Relaxed structures: Tl2VCS

Films of Tl2VCS with (11-20) faces were cut to different thicknesses. Each has the bulk's composition, and bare surfaces. Indices refer to the conventional cell of the ordered crystal (P-6m2). The in-plane lattice was held at the bulk's, and all atoms relaxed.

Tl2VCS (P-6m2), spin-polarized, relaxed in LDA (VASP):
{"group": "P-6m2", "cell": {"a": 3.422, "c": 9.236}, "sites": [["C", "1b", 0, 0, 0.5], ["S", "1a", 0, 0, 0], ["Tl", "2h", "1/3", "2/3", 0.207], ["V", "1d", "1/3", "2/3", 0.5]]}

The (11-20) surface of Tl2VCS (P-6m2), 3.4 Å film, spin-polarized, relaxed in LDA (VASP):
10
Lattice="9.2359 0 0 0 5.9265 0 0 0 14.7113" pbc="T T F"
V 4.618 0.738 6.443
Tl 1.96 1.326 6.425
Tl 7.275 1.326 6.425
S 0 3.015 6.355
C 4.618 2.485 6.865
C 4.618 5.448 7.846
V 4.618 3.702 8.268
Tl 1.96 4.289 8.286
Tl 7.275 4.289 8.286
S 0 0.051 8.356

The (11-20) surface of Tl2VCS (P-6m2), 5.1 Å film, spin-polarized, relaxed in LDA (VASP):
15
Lattice="9.2359 0 0 0 5.9265 0 0 0 16.4226" pbc="T T F"
S 0 3 6.12
Tl 1.942 1.258 6.298
Tl 7.294 1.258 6.298
V 4.618 0.821 6.651
C 4.618 2.605 6.74
S 0 0.129 8.211
V 4.618 3.723 8.211
Tl 1.807 4.05 8.211
Tl 7.429 4.05 8.211
C 4.618 5.724 8.211
C 4.618 2.605 9.682
V 4.618 0.821 9.771
Tl 1.942 1.258 10.125
Tl 7.294 1.258 10.125
S 0 3 10.303

The (11-20) surface of Tl2VCS (P-6m2), 6.8 Å film, spin-polarized, relaxed in LDA (VASP):
20
Lattice="9.2359 0 0 0 5.9265 0 0 0 18.1339" pbc="T T F"
S 0 3.06 5.992
Tl 1.932 1.329 6.252
Tl 7.304 1.329 6.252
V 4.618 0.941 6.607
C 4.618 2.336 7.706
C 4.618 5.499 7.737
S 0 0.169 7.918
Tl 1.855 4.042 8.113
Tl 7.381 4.042 8.113
V 4.618 3.923 8.876
V 4.618 0.96 9.258
Tl 1.855 1.079 10.021
Tl 7.381 1.079 10.021
S 0 3.132 10.216
C 4.618 2.536 10.397
C 4.618 5.299 10.428
V 4.618 3.904 11.527
Tl 1.932 4.292 11.882
Tl 7.304 4.292 11.882
S 0 0.096 12.142
